Relaxed structures from a DFT study of the aqueous cleavage of the Si-N bond of Si(NH2)F2-NH2 (a cluster model of silicon nitride) by acid hydrolysis with H3O⁺; 3 further explicit waters

They can include metastable forms and fragments. Learned potentials proposed many of the starting structures.

The reactants' complex (2 F, 13 H, 2 N, 4 O and 1 Si atoms, charge +1, singlet), relaxed in B3LYP-D4 in a continuum of water:
22
pbc="F F F"
N -1.729 -0.024 0.151
Si -1.487 -1.132 -1.212
F -2.534 -2.308 -0.968
F -1.955 -0.397 -2.54
N 0.134 -1.533 -1.313
O 1.719 0.938 -0.918
O -0.585 2.389 -0.521
O -0.169 -0.951 2.16
O 2.084 0.521 1.788
H -2.714 0.078 0.434
H -1.181 -0.361 1.01
H 0.578 -1.991 -0.514
H 0.493 -1.924 -2.187
H 0.321 2.037 -0.686
H 2.422 1.112 -1.562
H 1.288 0.103 -1.202
H -1.354 0.949 -0.063
H -0.491 3.006 0.221
H -0.495 -0.803 3.06
H 0.675 -0.43 2.091
H 2.074 0.682 0.815
H 2.907 0.037 1.957

The products' complex (2 F, 13 H, 2 N, 4 O and 1 Si atoms, charge +1, singlet), relaxed in B3LYP-D4 in a continuum of water:
22
pbc="F F F"
N 0.401 -0.519 -1.474
Si -1.101 0.693 -1.526
F -1.044 0.558 -3.157
F -2.416 1.749 -1.631
N 1.635 1.466 1.415
O -1.965 -0.449 -0.673
O 1.335 -1.295 1.282
O -0.122 1.831 -0.801
O -1.271 -1.98 1.538
H 1.206 -0.136 -1.981
H 0.176 -1.411 -1.926
H 1.026 1.706 0.604
H 1.273 1.907 2.268
H 0.738 -0.753 -0.525
H -2.891 -0.21 -0.509
H 0.43 -1.653 1.474
H 1.959 -2.018 1.442
H 1.625 0.423 1.515
H 2.591 1.796 1.245
H -1.493 -2.908 1.366
H -0.541 2.697 -0.674
H -1.548 -1.494 0.727

An intermediate (2 F, 13 H, 2 N, 4 O and 1 Si atoms, charge +1, singlet), relaxed in B3LYP-D4 in a continuum of water:
22
pbc="F F F"
N 2.384 -0.884 -0.375
Si 0.977 0.42 -0.56
F 1.397 0.633 -2.17
F 2.07 1.593 -0.033
N -0.349 1.812 -0.73
O 0.567 0.209 1.234
O -2.827 -0.631 -0.179
O -0.193 -0.796 -0.864
O -1.63 -0.541 2.221
H 2.383 -1.329 0.548
H 3.314 -0.471 -0.503
H -0.974 1.635 -1.523
H -0.951 1.903 0.095
H 2.298 -1.64 -1.063
H 0.946 0.863 1.842
H -3.283 -1.449 -0.43
H -0.337 -0.136 1.625
H -1.906 -0.723 -0.531
H 0.076 2.732 -0.886
H -1.572 -1.421 2.625
H -0.169 -1.135 -1.77
H -2.221 -0.645 1.427

An intermediate (2 F, 13 H, 2 N, 4 O and 1 Si atoms, charge +1, singlet), relaxed in B3LYP-D4 in a continuum of water:
22
pbc="F F F"
N 1.162 1.146 -2.883
Si 0.371 1.027 -1.136
F 1.608 1.928 -0.574
F -0.906 1.856 -1.72
N -0.426 1.083 0.585
O -0.33 -2.199 0.791
O 0.976 -0.609 2.593
O -2.699 -0.771 0.529
O 0.461 -0.593 -1.226
H 1.276 2.114 -3.205
H 2.094 0.716 -2.914
H -0.599 2.045 0.898
H 0.153 0.631 1.314
H -0.083 -3.136 0.754
H -1.339 0.589 0.602
H -2.006 -1.45 0.68
H 0.169 -1.803 1.544
H 0.689 -0.556 3.519
H 0.161 -1.196 -0.496
H -3.275 -0.819 1.307
H 1.944 -0.668 2.633
H 0.599 0.665 -3.593

An intermediate (2 F, 13 H, 2 N, 4 O and 1 Si atoms, charge +1, singlet), relaxed in B3LYP-D4 in a continuum of water:
22
pbc="F F F"
N 1.736 1.625 -0.938
Si 0.092 1.505 -0.59
F -0.51 1.43 0.928
F -1.115 1.496 -1.687
N -0.096 3.429 -0.493
O 1.453 -1.635 1.058
O -2.012 -1.653 -0.378
O 0.147 -0.299 -0.7
O -0.817 -3.105 1.663
H 2.315 0.819 -1.158
H 2.252 2.499 -0.98
H -1.055 3.703 -0.252
H 0.511 3.853 0.219
H 2.152 -2.209 0.707
H 0.729 -2.242 1.346
H 0.749 -0.798 -0.036
H -2.267 -2.226 -1.117
H -1.694 -2.26 0.333
H -0.744 -0.801 -0.664
H 0.123 3.897 -1.38
H -1.185 -2.958 2.55
H -0.764 -4.07 1.571

An intermediate (2 F, 13 H, 2 N, 4 O and 1 Si atoms, charge +1, singlet), relaxed in B3LYP-D4 in a continuum of water:
22
pbc="F F F"
N -0.435 0.786 -1.356
Si 1.165 0.081 -1.415
F 1.917 1.549 -1.083
F 1.959 -0.067 -2.838
N 0.358 -1.664 -1.818
O -1.551 0.347 1.004
O 0.011 -1.514 1.854
O 1.825 -0.674 -0.078
O -1.292 2.494 2.436
H -1.15 0.391 -1.969
H -0.456 1.802 -1.452
H 1.075 -2.391 -1.904
H -0.289 -1.983 -1.088
H -0.999 -0.416 1.411
H -1.437 1.172 1.589
H -1.112 0.547 0.072
H 0.731 -1.368 1.197
H -0.312 -2.414 1.692
H 2.427 -0.117 0.439
H -0.166 -1.669 -2.7
H -1.874 2.506 3.213
H -0.395 2.603 2.793

An intermediate (2 F, 13 H, 2 N, 4 O and 1 Si atoms, charge +1, singlet), relaxed in B3LYP-D4 in a continuum of water:
22
pbc="F F F"
N -0.961 -1.279 -1.878
Si -0.383 -1.799 -0.075
F -0.973 -3.286 -0.422
F 0.144 -2.304 1.442
N -1.42 -0.562 0.596
O -0.237 1.798 0.447
O 0.82 2.332 2.754
O 1.16 -1.43 -0.602
O 1.593 1.235 -1.278
H -0.481 -1.836 -2.593
H -0.756 -0.297 -2.093
H 1.859 -1.607 0.046
H -1.634 -0.677 1.588
H 0.204 2.015 1.34
H -0.708 0.864 0.536
H -1.966 -1.414 -2.034
H 1.707 1.952 2.863
H -2.29 -0.353 0.104
H 1.535 0.256 -1.191
H 0.938 3.286 2.899
H 1.35 1.432 -2.196
H 0.5 1.672 -0.253

An intermediate (2 F, 13 H, 2 N, 4 O and 1 Si atoms, charge +1, singlet), relaxed in B3LYP-D4 in a continuum of water:
22
pbc="F F F"
N -2.423 -1.828 -1.608
Si -0.852 -1.176 -0.693
F 0.05 -1.812 -1.893
F -1.169 -2.241 0.5
N -1.423 0.41 -0.697
O 0.584 0.468 2.491
O 2.066 2.499 1.182
O 0.69 -0.74 0.162
O 2.385 0.825 -0.924
H -2.55 -1.4 -2.532
H -3.288 -1.657 -1.082
H -2.314 0.701 -1.092
H -0.901 1.187 -0.303
H -2.377 -2.841 -1.763
H 2.861 2.745 1.679
H -0.307 0.716 2.789
H 1.587 1.864 1.758
H 2.355 1.532 -0.226
H 1.369 -0.149 -0.343
H 0.612 -0.348 1.086
H 0.987 0.004 3.243
H 2.056 1.243 -1.735
